Relaxed structures from a DFT study of an adlayer of Me-amd on Si-terminated CoSi2(111)

They can include metastable forms and reference structures, such as a clean host or a free molecule. Learned potentials proposed many of the starting structures, and made any amorphous part.

A slab (C8Co36H18N4Si72), relaxed in rev-vdW-DF2 with the first 54 atoms held:
138
Lattice="11.3475 0 0 -5.6737 9.8272 0 0 0 30" pbc="T T F"
Si 0 2.184 6
Si 3.783 2.184 6
Si 7.565 2.184 6
Si -1.891 5.46 6
Si 1.891 5.46 6
Si 5.674 5.46 6
Si -3.782 8.735 6
Si 0 8.735 6
Si 3.783 8.735 6
Co 1.891 1.092 6.772
Co 5.674 1.092 6.772
Co 9.456 1.092 6.772
Co 0 4.368 6.772
Co 3.783 4.368 6.772
Co 7.565 4.368 6.772
Co -1.891 7.643 6.772
Co 1.891 7.643 6.772
Co 5.674 7.643 6.772
Si 0 0 7.544
Si 3.783 0 7.544
Si 7.565 0 7.544
Si -1.891 3.276 7.544
Si 1.891 3.276 7.544
Si 5.674 3.276 7.544
Si -3.783 6.552 7.544
Si 0 6.552 7.544
Si 3.783 6.552 7.544
Si 1.891 1.092 9.088
Si 5.674 1.092 9.088
Si 9.456 1.092 9.088
Si 0 4.368 9.088
Si 3.783 4.368 9.088
Si 7.565 4.368 9.088
Si -1.891 7.643 9.088
Si 1.891 7.643 9.088
Si 5.674 7.643 9.088
Co 0 0 9.861
Co 3.783 0 9.861
Co 7.565 0 9.861
Co -1.891 3.276 9.861
Co 1.891 3.276 9.861
Co 5.674 3.276 9.861
Co -3.783 6.552 9.861
Co 0 6.552 9.861
Co 3.783 6.552 9.861
Si 0 2.184 10.633
Si 3.783 2.184 10.633
Si 7.565 2.184 10.633
Si -1.891 5.46 10.633
Si 1.891 5.46 10.633
Si 5.674 5.46 10.633
Si -3.782 8.735 10.633
Si 0 8.735 10.633
Si 3.783 8.735 10.633
Si 3.808 0.01 12.185
Si -1.87 3.261 12.183
Si 1.91 3.268 12.186
Si 5.7 3.267 12.191
Si 0.028 6.516 12.193
Si 3.81 6.528 12.189
Si 7.564 6.515 12.189
Si -5.654 9.808 12.177
Si 1.923 9.823 12.182
Co 0.017 2.165 12.917
Co 7.593 2.181 12.942
Co -3.757 8.721 12.915
Co 0.029 8.723 12.905
Co 3.806 8.723 12.934
Co 3.797 2.206 12.96
Co -1.885 5.429 12.958
Co 1.93 5.43 12.977
Co 5.673 5.418 13.009
Si -1.873 7.63 13.643
Si 1.903 1.08 13.685
Si 5.691 1.085 13.678
Si 9.475 1.085 13.706
Si 0.015 4.349 13.701
Si 1.916 7.631 13.672
Si 5.695 7.631 13.676
Si 3.791 4.362 13.833
Si 7.574 4.353 13.774
Si 0.02 2.148 15.193
Si 7.615 2.165 15.235
Si -3.765 8.75 15.22
Si 0.022 8.733 15.197
Si 3.814 8.764 15.245
Si 3.765 2.187 15.259
Si -1.904 5.442 15.266
Si 1.928 5.452 15.303
Si 5.66 5.456 15.336
Co -1.87 7.655 15.915
Co 1.907 1.089 16.001
Co 5.686 1.08 15.976
Co 9.479 1.122 16.038
Co -0.002 4.375 16.01
Co 1.913 7.658 15.952
Co 5.707 7.659 15.952
Co 7.542 4.337 16.157
Co 3.767 4.364 16.355
Si 5.675 3.187 16.533
Si 1.772 3.221 16.646
Si 0.014 6.59 16.617
Si -1.874 9.802 16.63
Si 1.898 9.813 16.64
Si -1.797 3.266 16.724
Si -3.774 6.582 16.654
Si 3.801 6.639 16.721
Si -5.653 9.826 16.689
N 8.33 4.003 18.044
H 7.573 2.056 18.363
H 3.829 2.181 18.397
N 3.775 4.286 18.387
N -3.195 6.307 18.436
N 3.799 6.585 18.538
H 3.847 8.668 18.582
C -2.702 5.146 18.797
H -3.589 8.314 18.848
C 7.774 2.963 18.948
C 3.726 3.01 19.105
C 3.775 5.381 19.138
C -3.02 7.485 19.292
C 3.798 7.832 19.293
H 6.831 3.325 19.392
H -1.964 7.787 19.354
H 2.763 2.877 19.632
H 8.482 2.697 19.749
H 4.541 2.92 19.845
H -1 5.809 19.887
H 2.874 7.951 19.884
H -1.289 4.055 19.991
C -1.78 5.034 19.975
H 4.676 7.909 19.957
H -3.407 7.275 20.302
C 3.748 5.286 20.641
H -2.3 5.193 20.934
H 2.899 4.67 20.972
H 4.661 4.797 21.015
H 3.667 6.269 21.113

A slab (C12Co36H27N6Si72), relaxed in rev-vdW-DF2 with the first 54 atoms held:
153
Lattice="11.3475 0 0 -5.6737 9.8272 0 0 0 30" pbc="T T F"
Si 0 2.184 6
Si 3.783 2.184 6
Si 7.565 2.184 6
Si -1.891 5.46 6
Si 1.891 5.46 6
Si 5.674 5.46 6
Si -3.782 8.735 6
Si 0 8.735 6
Si 3.783 8.735 6
Co 1.891 1.092 6.772
Co 5.674 1.092 6.772
Co 9.456 1.092 6.772
Co 0 4.368 6.772
Co 3.783 4.368 6.772
Co 7.565 4.368 6.772
Co -1.891 7.643 6.772
Co 1.891 7.643 6.772
Co 5.674 7.643 6.772
Si 0 0 7.544
Si 3.783 0 7.544
Si 7.565 0 7.544
Si -1.891 3.276 7.544
Si 1.891 3.276 7.544
Si 5.674 3.276 7.544
Si -3.783 6.552 7.544
Si 0 6.552 7.544
Si 3.783 6.552 7.544
Si 1.891 1.092 9.088
Si 5.674 1.092 9.088
Si 9.456 1.092 9.088
Si 0 4.368 9.088
Si 3.783 4.368 9.088
Si 7.565 4.368 9.088
Si -1.891 7.643 9.088
Si 1.891 7.643 9.088
Si 5.674 7.643 9.088
Co 0 0 9.861
Co 3.783 0 9.861
Co 7.565 0 9.861
Co -1.891 3.276 9.861
Co 1.891 3.276 9.861
Co 5.674 3.276 9.861
Co -3.783 6.552 9.861
Co 0 6.552 9.861
Co 3.783 6.552 9.861
Si 0 2.184 10.633
Si 3.783 2.184 10.633
Si 7.565 2.184 10.633
Si -1.891 5.46 10.633
Si 1.891 5.46 10.633
Si 5.674 5.46 10.633
Si -3.782 8.735 10.633
Si 0 8.735 10.633
Si 3.783 8.735 10.633
Si -1.872 3.283 12.171
Si 1.91 3.283 12.171
Si 5.693 3.283 12.171
Si -3.765 6.551 12.181
Si 0.017 6.551 12.181
Si 3.8 6.551 12.181
Si -1.879 9.774 12.189
Si 1.903 9.774 12.189
Si 5.686 9.774 12.189
Co 0.019 2.167 12.897
Co 3.802 2.167 12.897
Co 7.584 2.167 12.897
Co -1.875 5.477 12.945
Co 1.907 5.477 12.945
Co 5.69 5.477 12.945
Co -3.773 8.684 13.037
Co 0.009 8.683 13.037
Co 3.792 8.684 13.037
Si 1.906 1.082 13.616
Si 5.688 1.082 13.616
Si 9.47 1.082 13.616
Si 0.011 4.354 13.655
Si 3.794 4.354 13.655
Si 7.576 4.354 13.655
Si -1.884 7.631 13.829
Si 1.899 7.631 13.829
Si 5.681 7.631 13.829
Si 0.008 2.19 15.189
Si 3.79 2.19 15.188
Si 7.573 2.19 15.188
Si -1.884 5.428 15.22
Si 1.899 5.428 15.22
Si 5.681 5.428 15.22
Si -3.782 8.727 15.364
Si 0.001 8.727 15.364
Si 3.783 8.727 15.364
Co 1.898 1.111 15.871
Co 5.681 1.111 15.87
Co 9.463 1.111 15.871
Co 0.007 4.357 15.969
Co 3.789 4.357 15.969
Co 7.572 4.357 15.969
Co -1.894 7.625 16.353
Co 1.888 7.624 16.353
Co 5.671 7.625 16.353
Si 0.001 6.444 16.535
Si 3.784 6.444 16.535
Si 7.566 6.444 16.535
Si 1.896 3.243 16.615
Si 5.679 3.243 16.615
Si 9.461 3.243 16.616
Si -0.002 0.095 16.663
Si 3.781 0.096 16.663
Si 7.562 0.095 16.663
N -1.792 7.596 18.395
N 1.99 7.593 18.396
N 5.772 7.595 18.396
N 0.095 0.07 18.489
N 3.88 0.071 18.489
N 7.658 0.068 18.488
H -2.078 5.513 18.48
H 1.698 5.511 18.48
H 5.483 5.512 18.482
H -0.21 2.129 18.574
H 3.584 2.132 18.57
H 7.341 2.126 18.58
C -1.755 6.333 19.136
C 2.025 6.329 19.136
C 5.809 6.332 19.137
C -1.673 8.707 19.106
C 2.109 8.705 19.107
C 5.891 8.706 19.107
C 0.161 1.324 19.226
C 3.947 1.325 19.226
C 7.725 1.321 19.227
H 1.192 1.583 19.518
H 4.977 1.58 19.524
H 8.758 1.587 19.506
H -0.74 6.086 19.493
H 3.041 6.077 19.488
H 6.824 6.082 19.49
H 1.353 6.349 20.012
H -2.43 6.353 20.01
H 5.136 6.352 20.013
H -0.472 1.299 20.128
H 3.307 1.305 20.123
H 7.103 1.291 20.136
C -1.385 8.669 20.588
C 2.399 8.678 20.588
C 6.178 8.671 20.589
H -0.734 7.821 20.834
H 6.804 7.808 20.843
H 2.973 7.786 20.862
H -4.653 9.583 20.908
H -0.895 9.593 20.917
H 2.97 9.566 20.885
H -2.309 8.552 21.177
H 5.251 8.588 21.179
H 1.471 8.669 21.183

A slab (C12Co36H27N6Si72), relaxed in rev-vdW-DF2 with the first 54 atoms held:
153
Lattice="11.3475 0 0 -5.6737 9.8272 0 0 0 30" pbc="T T F"
Si 0 2.184 6
Si 3.783 2.184 6
Si 7.565 2.184 6
Si -1.891 5.46 6
Si 1.891 5.46 6
Si 5.674 5.46 6
Si -3.782 8.735 6
Si 0 8.735 6
Si 3.783 8.735 6
Co 1.891 1.092 6.772
Co 5.674 1.092 6.772
Co 9.456 1.092 6.772
Co 0 4.368 6.772
Co 3.783 4.368 6.772
Co 7.565 4.368 6.772
Co -1.891 7.643 6.772
Co 1.891 7.643 6.772
Co 5.674 7.643 6.772
Si 0 0 7.544
Si 3.783 0 7.544
Si 7.565 0 7.544
Si -1.891 3.276 7.544
Si 1.891 3.276 7.544
Si 5.674 3.276 7.544
Si -3.783 6.552 7.544
Si 0 6.552 7.544
Si 3.783 6.552 7.544
Si 1.891 1.092 9.088
Si 5.674 1.092 9.088
Si 9.456 1.092 9.088
Si 0 4.368 9.088
Si 3.783 4.368 9.088
Si 7.565 4.368 9.088
Si -1.891 7.643 9.088
Si 1.891 7.643 9.088
Si 5.674 7.643 9.088
Co 0 0 9.861
Co 3.783 0 9.861
Co 7.565 0 9.861
Co -1.891 3.276 9.861
Co 1.891 3.276 9.861
Co 5.674 3.276 9.861
Co -3.783 6.552 9.861
Co 0 6.552 9.861
Co 3.783 6.552 9.861
Si 0 2.184 10.633
Si 3.783 2.184 10.633
Si 7.565 2.184 10.633
Si -1.891 5.46 10.633
Si 1.891 5.46 10.633
Si 5.674 5.46 10.633
Si -3.782 8.735 10.633
Si 0 8.735 10.633
Si 3.783 8.735 10.633
Si -1.871 3.281 12.171
Si 1.911 3.281 12.171
Si 5.694 3.28 12.171
Si -3.764 6.549 12.181
Si 0.018 6.549 12.181
Si 3.801 6.548 12.181
Si -1.878 9.772 12.189
Si 1.904 9.772 12.19
Si 5.686 9.771 12.19
Co 0.02 2.164 12.897
Co 3.803 2.164 12.897
Co 7.586 2.164 12.898
Co -1.874 5.475 12.945
Co 1.908 5.475 12.945
Co 5.691 5.474 12.945
Co -3.772 8.681 13.037
Co 0.01 8.681 13.037
Co 3.793 8.681 13.036
Si 1.907 1.08 13.614
Si 5.689 1.08 13.616
Si 9.472 1.08 13.618
Si 0.012 4.351 13.654
Si 3.795 4.351 13.654
Si 7.578 4.351 13.655
Si -1.883 7.629 13.83
Si 1.9 7.629 13.829
Si 5.682 7.628 13.829
Si 0.009 2.186 15.188
Si 3.793 2.186 15.188
Si 7.576 2.186 15.19
Si -1.882 5.425 15.22
Si 1.9 5.424 15.219
Si 5.684 5.424 15.22
Si -3.78 8.723 15.364
Si 0.004 8.723 15.364
Si 3.786 8.723 15.364
Co 1.9 1.107 15.868
Co 5.684 1.107 15.871
Co 9.466 1.107 15.874
Co 0.008 4.353 15.968
Co 3.791 4.353 15.967
Co 7.574 4.353 15.969
Co -1.892 7.621 16.356
Co 1.89 7.619 16.352
Co 5.672 7.62 16.35
Si 0.003 6.44 16.535
Si 3.786 6.439 16.532
Si 7.569 6.44 16.536
Si 1.898 3.24 16.613
Si 5.681 3.239 16.615
Si 9.464 3.239 16.617
Si 0.002 0.089 16.666
Si 3.782 0.091 16.662
Si 7.566 0.089 16.665
N -1.785 7.593 18.399
N 1.991 7.583 18.394
N 5.767 7.582 18.392
N 0.106 0.058 18.492
N 3.876 0.068 18.486
N 7.665 0.058 18.491
H -2.076 5.511 18.48
H 1.7 5.501 18.476
H 5.491 5.498 18.475
H -0.166 2.122 18.569
H 3.555 2.125 18.581
H 7.364 2.118 18.581
C -1.753 6.328 19.139
C 2.027 6.319 19.132
C 5.808 6.32 19.132
C -1.669 8.706 19.107
C 2.113 8.693 19.107
C 5.891 8.692 19.106
C 0.177 1.311 19.23
C 3.95 1.321 19.223
C 7.736 1.311 19.23
H 1.205 1.552 19.546
H 4.986 1.589 19.488
H 8.769 1.567 19.519
H -0.74 6.077 19.497
H 3.043 6.067 19.484
H 6.823 6.077 19.492
H -2.431 6.347 20.01
H 1.355 6.338 20.009
H 5.131 6.334 20.005
H -0.478 1.299 20.116
H 3.342 1.289 20.141
H 7.106 1.286 20.134
C 6.176 8.636 20.587
C -1.376 8.695 20.588
C 2.402 8.654 20.588
H -4.444 7.843 20.804
H 3.026 7.788 20.839
H -0.871 7.772 20.89
H -0.736 9.546 20.854
H 2.921 9.564 20.91
H -4.771 9.587 20.954
H 5.267 8.407 21.165
H 1.475 8.569 21.178
H -2.299 8.783 21.183

A slab (C12Co36H27N6Si72), relaxed in rev-vdW-DF2 with the first 54 atoms held:
153
Lattice="11.3475 0 0 -5.6737 9.8272 0 0 0 30" pbc="T T F"
Si 0 2.184 6
Si 3.783 2.184 6
Si 7.565 2.184 6
Si -1.891 5.46 6
Si 1.891 5.46 6
Si 5.674 5.46 6
Si -3.782 8.735 6
Si 0 8.735 6
Si 3.783 8.735 6
Co 1.891 1.092 6.772
Co 5.674 1.092 6.772
Co 9.456 1.092 6.772
Co 0 4.368 6.772
Co 3.783 4.368 6.772
Co 7.565 4.368 6.772
Co -1.891 7.643 6.772
Co 1.891 7.643 6.772
Co 5.674 7.643 6.772
Si 0 0 7.544
Si 3.783 0 7.544
Si 7.565 0 7.544
Si -1.891 3.276 7.544
Si 1.891 3.276 7.544
Si 5.674 3.276 7.544
Si -3.783 6.552 7.544
Si 0 6.552 7.544
Si 3.783 6.552 7.544
Si 1.891 1.092 9.088
Si 5.674 1.092 9.088
Si 9.456 1.092 9.088
Si 0 4.368 9.088
Si 3.783 4.368 9.088
Si 7.565 4.368 9.088
Si -1.891 7.643 9.088
Si 1.891 7.643 9.088
Si 5.674 7.643 9.088
Co 0 0 9.861
Co 3.783 0 9.861
Co 7.565 0 9.861
Co -1.891 3.276 9.861
Co 1.891 3.276 9.861
Co 5.674 3.276 9.861
Co -3.783 6.552 9.861
Co 0 6.552 9.861
Co 3.783 6.552 9.861
Si 0 2.184 10.633
Si 3.783 2.184 10.633
Si 7.565 2.184 10.633
Si -1.891 5.46 10.633
Si 1.891 5.46 10.633
Si 5.674 5.46 10.633
Si -3.782 8.735 10.633
Si 0 8.735 10.633
Si 3.783 8.735 10.633
Si 0.014 0.005 12.186
Si 9.469 3.248 12.178
Si 1.903 3.262 12.178
Si 5.687 3.29 12.18
Si -3.737 6.532 12.181
Si 3.77 6.535 12.184
Si 0.019 6.562 12.178
Si -1.892 9.813 12.18
Si 1.926 9.806 12.183
Co 3.807 2.174 12.937
Co 7.563 2.167 12.92
Co -1.835 5.422 12.942
Co 5.692 5.495 12.936
Co 0.022 8.753 12.945
Co 0.009 2.194 12.977
Co 1.866 5.442 12.965
Co -3.79 8.706 12.962
Co 3.816 8.704 12.971
Si 3.791 4.369 13.641
Si -1.873 7.633 13.649
Si 1.906 1.081 13.664
Si 5.679 1.096 13.736
Si 9.459 1.078 13.678
Si 7.576 4.363 13.659
Si 1.898 7.638 13.703
Si 0.017 4.344 13.798
Si 5.684 7.646 13.793
Si 3.805 2.167 15.244
Si 7.546 2.162 15.196
Si -1.834 5.426 15.228
Si 5.678 5.508 15.226
Si 0 8.795 15.231
Si 0.017 2.204 15.303
Si 1.831 5.422 15.268
Si -3.833 8.72 15.289
Si 3.85 8.701 15.281
Co 1.902 1.081 15.934
Co 3.784 4.38 15.905
Co -1.902 7.635 15.919
Co 9.438 1.085 15.963
Co 7.572 4.37 15.952
Co 1.878 7.653 16.019
Co 5.688 1.133 16.13
Co 5.676 7.618 16.335
Co -0.001 4.354 16.359
Si 5.656 3.368 16.54
Si 9.367 3.219 16.57
Si -3.687 6.501 16.575
Si 3.67 6.493 16.604
Si -0.017 6.663 16.591
Si 3.766 0.002 16.655
Si -0.001 0.055 16.732
Si 1.969 3.235 16.706
Si 1.946 9.787 16.676
N 6.405 0.661 18.026
H 7.694 2.307 18.317
H 5.724 5.374 18.332
N 0.005 4.493 18.381
H -1.873 5.44 18.399
N 5.614 7.474 18.363
N -1.343 9.466 18.427
H 3.828 2.385 18.542
N 2.039 3.434 18.524
H -0.351 1.999 18.633
N 5.521 9.766 18.556
C -0.093 9.646 18.791
C 7.024 1.673 18.914
H -3.276 8.839 18.855
C 1.024 4.076 19.125
C -1.152 5.012 19.107
C 5.666 6.19 19.061
C 5.508 8.55 19.133
C -0.302 1.156 19.334
C 3.167 2.889 19.261
C -2.278 8.767 19.308
H 6.244 2.307 19.37
H -2.027 7.702 19.412
H 7.625 1.203 19.711
H -1.671 4.208 19.666
H 4.765 6.022 19.68
H 6.557 6.114 19.714
H 3.758 3.676 19.761
H -0.874 5.801 19.829
H 10.109 1.163 19.919
H 0.552 1.318 20.016
H 2.848 2.141 20.01
H 0.11 7.928 20.043
C 0.464 8.969 20.011
H 1.56 8.956 19.97
H -2.291 9.243 20.304
C 1.037 4.289 20.617
C 5.385 8.421 20.63
H 1.01 5.366 20.848
H 4.46 7.881 20.893
H 0.148 9.46 20.948
H 6.22 7.834 21.042
H 0.151 3.838 21.09
H 1.93 3.865 21.084
H 5.37 9.393 21.129

A slab (C12Co36H27N6Si72), relaxed in rev-vdW-DF2 with the first 54 atoms held:
153
Lattice="11.3475 0 0 -5.6737 9.8272 0 0 0 30" pbc="T T F"
Si 0 2.184 6
Si 3.783 2.184 6
Si 7.565 2.184 6
Si -1.891 5.46 6
Si 1.891 5.46 6
Si 5.674 5.46 6
Si -3.782 8.735 6
Si 0 8.735 6
Si 3.783 8.735 6
Co 1.891 1.092 6.772
Co 5.674 1.092 6.772
Co 9.456 1.092 6.772
Co 0 4.368 6.772
Co 3.783 4.368 6.772
Co 7.565 4.368 6.772
Co -1.891 7.643 6.772
Co 1.891 7.643 6.772
Co 5.674 7.643 6.772
Si 0 0 7.544
Si 3.783 0 7.544
Si 7.565 0 7.544
Si -1.891 3.276 7.544
Si 1.891 3.276 7.544
Si 5.674 3.276 7.544
Si -3.783 6.552 7.544
Si 0 6.552 7.544
Si 3.783 6.552 7.544
Si 1.891 1.092 9.088
Si 5.674 1.092 9.088
Si 9.456 1.092 9.088
Si 0 4.368 9.088
Si 3.783 4.368 9.088
Si 7.565 4.368 9.088
Si -1.891 7.643 9.088
Si 1.891 7.643 9.088
Si 5.674 7.643 9.088
Co 0 0 9.861
Co 3.783 0 9.861
Co 7.565 0 9.861
Co -1.891 3.276 9.861
Co 1.891 3.276 9.861
Co 5.674 3.276 9.861
Co -3.783 6.552 9.861
Co 0 6.552 9.861
Co 3.783 6.552 9.861
Si 0 2.184 10.633
Si 3.783 2.184 10.633
Si 7.565 2.184 10.633
Si -1.891 5.46 10.633
Si 1.891 5.46 10.633
Si 5.674 5.46 10.633
Si -3.782 8.735 10.633
Si 0 8.735 10.633
Si 3.783 8.735 10.633
Si 0.022 0.052 12.149
Si 3.804 0.052 12.149
Si 7.587 0.052 12.149
Si -1.856 3.305 12.218
Si 1.927 3.305 12.218
Si 5.709 3.305 12.218
Si 0.01 6.501 12.17
Si 3.792 6.501 12.17
Si 7.575 6.501 12.17
Co -3.764 8.772 12.86
Co 0.018 8.772 12.86
Co 3.801 8.772 12.86
Co 0.039 2.198 12.969
Co 3.821 2.198 12.969
Co 7.604 2.198 12.969
Co -1.889 5.476 13.138
Co 1.894 5.476 13.137
Co 5.676 5.476 13.138
Si -1.874 7.712 13.453
Si 1.908 7.712 13.453
Si 5.691 7.712 13.453
Si 1.928 1.071 13.698
Si 5.711 1.071 13.698
Si 9.493 1.071 13.698
Si 0.005 4.308 13.804
Si 3.787 4.308 13.804
Si 7.57 4.308 13.804
Si -3.824 8.494 15.15
Si -0.041 8.494 15.15
Si 3.741 8.494 15.15
Si 0.073 1.924 15.313
Si 3.855 1.924 15.313
Si 7.637 1.923 15.314
Si -1.879 5.078 15.45
Si 1.904 5.078 15.45
Si 5.686 5.078 15.45
Co -1.971 7.29 15.616
Co 1.812 7.29 15.616
Co 5.594 7.29 15.616
Co 1.989 0.764 15.985
Co 5.772 0.764 15.985
Co 9.554 0.764 15.986
Co 0.017 4.086 16.144
Co 3.8 4.086 16.144
Co 7.582 4.085 16.144
Si -0.099 6.436 16.612
Si 3.684 6.436 16.612
Si 7.466 6.436 16.612
Si -1.796 9.338 16.659
Si 1.986 9.338 16.659
Si 5.769 9.338 16.659
Si 1.918 2.908 16.778
Si 5.7 2.908 16.778
Si 9.483 2.908 16.778
N -0.273 6.866 18.446
N 3.51 6.866 18.445
N 7.293 6.866 18.446
N -5.17 8.99 18.478
N -1.388 8.99 18.478
N 2.394 8.99 18.478
H -0.205 1.126 18.611
H 3.575 1.125 18.61
H 7.359 1.126 18.61
H 0.818 5.088 18.616
H 4.6 5.088 18.616
H 8.383 5.088 18.616
C -0.813 7.93 19.08
C 2.97 7.93 19.08
C 6.753 7.93 19.08
C 0.159 0.341 19.291
C 3.94 0.341 19.29
C 7.723 0.342 19.29
C 0.28 5.785 19.276
C 4.062 5.785 19.276
C 7.845 5.785 19.276
H 1.031 0.741 19.831
H 4.813 0.742 19.829
H 8.596 0.742 19.83
H -0.516 5.198 19.769
H 3.266 5.199 19.769
H 7.049 5.198 19.769
H 3.132 0.133 20.01
H 6.914 0.134 20.009
H 10.697 0.133 20.01
H -2.807 6.158 20.041
H 0.975 6.158 20.041
H 4.758 6.158 20.04
C -4.503 7.924 20.593
C -0.721 7.924 20.593
C 3.061 7.924 20.593
H -3.461 8.056 20.922
H 0.321 8.056 20.922
H 4.103 8.054 20.922
H -1.054 6.96 21.002
H 2.726 6.96 21.001
H 6.511 6.96 21.001
H -1.315 8.717 21.053
H 2.469 8.718 21.053
H 6.251 8.717 21.053

A slab (C16Co36H36N8Si72), relaxed in rev-vdW-DF2 with the first 54 atoms held:
168
Lattice="11.3475 0 0 -5.6737 9.8272 0 0 0 30" pbc="T T F"
Si 0 2.184 6
Si 3.783 2.184 6
Si 7.565 2.184 6
Si -1.891 5.46 6
Si 1.891 5.46 6
Si 5.674 5.46 6
Si -3.782 8.735 6
Si 0 8.735 6
Si 3.783 8.735 6
Co 1.891 1.092 6.772
Co 5.674 1.092 6.772
Co 9.456 1.092 6.772
Co 0 4.368 6.772
Co 3.783 4.368 6.772
Co 7.565 4.368 6.772
Co -1.891 7.643 6.772
Co 1.891 7.643 6.772
Co 5.674 7.643 6.772
Si 0 0 7.544
Si 3.783 0 7.544
Si 7.565 0 7.544
Si -1.891 3.276 7.544
Si 1.891 3.276 7.544
Si 5.674 3.276 7.544
Si -3.783 6.552 7.544
Si 0 6.552 7.544
Si 3.783 6.552 7.544
Si 1.891 1.092 9.088
Si 5.674 1.092 9.088
Si 9.456 1.092 9.088
Si 0 4.368 9.088
Si 3.783 4.368 9.088
Si 7.565 4.368 9.088
Si -1.891 7.643 9.088
Si 1.891 7.643 9.088
Si 5.674 7.643 9.088
Co 0 0 9.861
Co 3.783 0 9.861
Co 7.565 0 9.861
Co -1.891 3.276 9.861
Co 1.891 3.276 9.861
Co 5.674 3.276 9.861
Co -3.783 6.552 9.861
Co 0 6.552 9.861
Co 3.783 6.552 9.861
Si 0 2.184 10.633
Si 3.783 2.184 10.633
Si 7.565 2.184 10.633
Si -1.891 5.46 10.633
Si 1.891 5.46 10.633
Si 5.674 5.46 10.633
Si -3.782 8.735 10.633
Si 0 8.735 10.633
Si 3.783 8.735 10.633
Si 1.953 3.251 12.15
Si 9.448 3.278 12.142
Si -0.01 6.579 12.146
Si -5.622 9.789 12.146
Si 1.857 9.806 12.145
Si 5.702 3.255 12.191
Si 3.876 6.494 12.163
Si -3.746 6.552 12.194
Si -1.86 9.821 12.21
Co 0.051 2.156 12.87
Co 1.951 5.44 12.868
Co 3.827 8.682 12.872
Co 3.807 2.199 13.007
Co -3.768 8.742 13.003
Co 7.587 2.113 13.062
Co 5.737 5.434 13.09
Co -1.835 5.463 13.07
Co 0.002 8.719 13.146
Si 9.517 1.043 13.411
Si 0.066 4.342 13.426
Si 1.934 7.611 13.44
Si 7.611 4.33 13.581
Si 1.89 1.121 13.673
Si 5.625 1.112 13.739
Si 3.767 4.393 13.7
Si -1.95 7.666 13.748
Si 5.672 7.668 13.684
Si -0.413 2.388 15.124
Si 1.488 5.662 15.14
Si 3.365 8.907 15.136
Si -4.184 9.031 15.349
Si 7.069 2.435 15.36
Si 3.4 2.484 15.36
Si -2.379 5.75 15.374
Si 5.223 5.769 15.377
Si -0.539 9.025 15.435
Co 8.94 1.293 15.521
Co -0.514 4.599 15.546
Co 1.34 7.875 15.556
Co 7.128 4.606 15.751
Co 1.463 1.446 15.926
Co 5.247 7.973 15.947
Co 3.338 4.697 15.977
Co 5.244 1.381 16.067
Co -2.382 7.87 16.086
Si 7.232 0.096 16.541
Si 9.105 3.367 16.484
Si 10.778 0.411 16.567
Si 1.305 3.719 16.645
Si -0.356 6.641 16.565
Si 3.171 6.986 16.642
Si 3.302 0.298 16.763
Si 5.285 3.694 16.794
Si 7.012 6.681 16.807
N 9.437 2.95 18.322
N 10.633 0.889 18.372
H 6.595 1.627 18.436
N -0.045 6.331 18.395
N 1.867 9.618 18.382
N 1.037 4.201 18.472
H -2.613 4.892 18.524
N 2.945 7.496 18.459
H -0.695 8.315 18.512
H -4.896 9.302 18.535
N 5.556 4.121 18.647
H 2.271 2.544 18.731
H 3.816 5.643 18.694
N 6.736 6.219 18.66
H 4.523 2.323 18.892
H -3.325 7.84 18.889
C 9.971 1.896 18.966
C 2.408 8.58 19.045
C 6.866 0.834 19.146
C 0.439 5.257 19.053
C 8.87 4.003 19.154
C -0.487 7.479 19.196
C -5.627 9.786 19.196
C 1.63 3.191 19.348
C 6.134 5.174 19.271
C 3.527 6.488 19.332
C 4.92 3.133 19.522
H 7.882 3.706 19.53
C -3.89 7.149 19.533
H 5.924 0.466 19.592
H 5.088 8.991 19.625
H -1.417 7.272 19.741
H 0.877 2.542 19.81
H 7.493 1.271 19.934
H 4.414 6.878 19.855
H 0.27 7.791 19.922
H 0.604 0.46 20.005
H -1.837 4.264 20.004
H 2.232 3.645 20.148
H 4.088 3.569 20.089
H 2.821 6.112 20.087
H 5.626 2.7 20.249
H -3.174 6.618 20.183
H 6.79 7.741 20.179
C 9.848 1.845 20.482
C 0.318 5.257 20.568
C 2.45 8.611 20.564
H 9.864 0.813 20.839
H 8.92 2.312 20.829
C 6.083 5.168 20.791
H -0.552 5.834 20.901
H 3.492 8.612 20.921
H -0.676 2.372 20.989
H 0.225 4.242 20.964
H 1.991 7.712 20.996
H 1.941 9.477 20.991
H 1.203 5.7 21.055
H 6.801 4.443 21.215
H 5.091 4.873 21.153
H 6.31 6.143 21.226
